Relaxed crystal structures

Ba3Si6O12N2 (P-3), relaxed in r2SCAN+rVV10:
{"group": "P-3", "cell": {"a": 7.493, "c": 6.431}, "sites": [["Ba", "1a", 0, 0, 0], ["Ba", "2d", "1/3", "2/3", 0.1029], ["Si", "6g", 0.1704, 0.4062, 0.6111], ["O", "6g", 0.0162, 0.3174, 0.4074], ["O", "6g", 0.0584, 0.3601, 0.8298], ["N", "2d", "1/3", "2/3", 0.5656]]}

Ba2InO2N (Cmc21), relaxed in r2SCAN+rVV10:
{"group": "Cmc2_1", "cell": {"a": 3.634, "b": 18.927, "c": 6.426}, "sites": [["Ba", "4a", 0, 0.5607, 0.575], ["Ba", "4a", 0, 0.7615, 0.8817], ["In", "4a", 0, 0.8912, 0.5315], ["O", "4a", 0, -0.0146, 0.365], ["O", "4a", 0, 0.8287, 0.2352], ["N", "4a", 0, 0.3536, 0.6807]]}

Ba2CdS3 (Cmc21), relaxed in r2SCAN+rVV10:
{"group": "Cmc2_1", "cell": {"a": 4.309, "b": 17.95, "c": 8.737}, "sites": [["Ba", "4a", 0, 0.5377, 0.575], ["Ba", "4a", 0, 0.7873, 0.7576], ["Cd", "4a", 0, 0.8937, 0.3777], ["S", "4a", 0, 0.0305, 0.3077], ["S", "4a", 0, 0.8256, 0.1248], ["S", "4a", 0, 0.3582, 0.5137]]}

Ba2InO3Cl (P4/nmm), relaxed in r2SCAN+rVV10:
{"group": "P4/nmm", "origin": 2, "cell": {"a": 4.221, "c": 14.947}, "sites": [["Ba", "2c", 0.75, 0.75, 0.0951], ["Ba", "2c", 0.75, 0.75, 0.3525], ["In", "2c", 0.25, 0.25, 0.2142], ["O", "4f", 0.75, 0.25, 0.238], ["O", "2c", 0.25, 0.25, 0.0745], ["Cl", "2c", 0.25, 0.25, 0.4259]]}

Ba3In2O5Cl2 (I4/mmm), relaxed in r2SCAN+rVV10:
{"group": "I4/mmm", "cell": {"a": 4.24, "c": 24.887}, "sites": [["Ba", "2b", 0, 0, 0.5], ["Ba", "4e", 0, 0, 0.3388], ["In", "4e", 0, 0, 0.0829], ["O", "2a", 0, 0, 0], ["O", "8g", 0, 0.5, 0.0937], ["Cl", "4e", 0, 0, 0.2055]]}

BaInO2Cl (P4mm), relaxed in r2SCAN+rVV10:
{"group": "P4mm", "cell": {"a": 4.153, "c": 6.052}, "sites": [["Ba", "1a", 0, 0, 0], ["In", "1b", 0.5, 0.5, 0.3386], ["O", "2c", 0.5, 0, 0.2542], ["Cl", "1b", 0.5, 0.5, 0.7627]]}

Ba3InO3N (R3m), relaxed in r2SCAN+rVV10:
{"group": "R3m", "cell": {"a": 9.395, "c": 6.004}, "sites": [["Ba", "9b", 0.1389, 0.8611, 0], ["In", "3a", 0, 0, 0.5711], ["O", "9b", 0.2161, 0.7839, 0.4032], ["N", "3a", 0, 0, 0.2255]]}

Ba3InO3N (Pmn21), relaxed in r2SCAN+rVV10:
{"group": "Pmn2_1", "cell": {"a": 7.873, "b": 6.246, "c": 6.455}, "sites": [["Ba", "4b", 0.2495, 0.1911, 0.95], ["Ba", "2a", 0, 0.3212, 0.4564], ["In", "2a", 0, 0.7471, -0.0777], ["O", "4b", 0.2023, 0.574, 0.7914], ["O", "2a", 0, 0.0098, 0.6955], ["N", "2a", 0, 0.9439, 0.1856]]}

Ba3In2O4S2 (Amm2), relaxed in r2SCAN+rVV10:
{"group": "Amm2", "cell": {"a": 3.84, "b": 19.356, "c": 6.772}, "sites": [["Ba", "4e", 0.5, 0.2027, 0.104], ["Ba", "2a", 0, 0, 0.9759], ["In", "4d", 0, 0.1287, 0.4809], ["O", "4d", 0, 0.2317, 0.4064], ["O", "4d", 0, 0.0988, 0.1936], ["S", "4e", 0.5, 0.1031, 0.7021]]}

Ba2InO2N (Cmc21), relaxed in r2SCAN+rVV10:
{"group": "Cmc2_1", "cell": {"a": 11.742, "b": 7.049, "c": 6.236}, "sites": [["Ba", "8b", 0.1606, 0.3208, 0.05], ["In", "4a", 0, 0.1475, 0.5464], ["O", "8b", 0.1426, 0.3248, 0.4651], ["N", "4a", 0, 0.1147, 0.882]]}

Ba3In2O4S2 (Amm2), relaxed in r2SCAN+rVV10:
{"group": "Amm2", "cell": {"a": 3.793, "b": 19.265, "c": 6.743}, "sites": [["Ba", "4e", 0.5, 0.2038, 0.104], ["Ba", "2b", 0.5, 0, 0.1059], ["In", "4d", 0, 0.1275, 0.492], ["O", "4d", 0, 0.2302, 0.4005], ["O", "4d", 0, 0.089, 0.209], ["S", "4e", 0.5, 0.1038, 0.7114]]}

Ba3In2O4Te2 (Amm2), relaxed in r2SCAN+rVV10:
{"group": "Amm2", "cell": {"a": 3.981, "b": 19.63, "c": 7.109}, "sites": [["Ba", "4e", 0.5, 0.2103, 0.131], ["Ba", "2b", 0.5, 0, 0.1781], ["In", "4d", 0, 0.1319, 0.4914], ["O", "4d", 0, 0.2337, 0.4174], ["O", "4d", 0, 0.091, 0.2272], ["Te", "4e", 0.5, 0.1004, 0.7375]]}

InTe (I4/mcm), relaxed in r2SCAN+rVV10:
{"group": "I4/mcm", "cell": {"a": 8.464, "c": 7.158}, "sites": [["In", "4a", 0, 0, 0.25], ["In", "4b", 0, 0.5, 0.25], ["Te", "8h", 0.1827, 0.6827, 0]]}

Ba2InO2N (Cmc21), relaxed in r2SCAN:
{"group": "Cmc2_1", "cell": {"a": 3.645, "b": 19.087, "c": 6.472}, "sites": [["Ba", "4a", 0, 0.5598, 0.575], ["Ba", "4a", 0, 0.7619, 0.8813], ["In", "4a", 0, 0.8897, 0.529], ["O", "4a", 0, 0.9841, 0.3684], ["O", "4a", 0, 0.8282, 0.2348], ["N", "4a", 0, 0.3531, 0.6792]]}
